Relaxed crystal structures

Cs4IBr3 (P4/mmm), relaxed in r2SCAN+rVV10:
{"group": "P4/mmm", "cell": {"a": 8.668, "c": 4.335}, "sites": [["Cs", "4k", 0.2573, 0.2573, 0.5], ["I", "1a", 0, 0, 0], ["Br", "2f", 0, 0.5, 0], ["Br", "1c", 0.5, 0.5, 0]]}
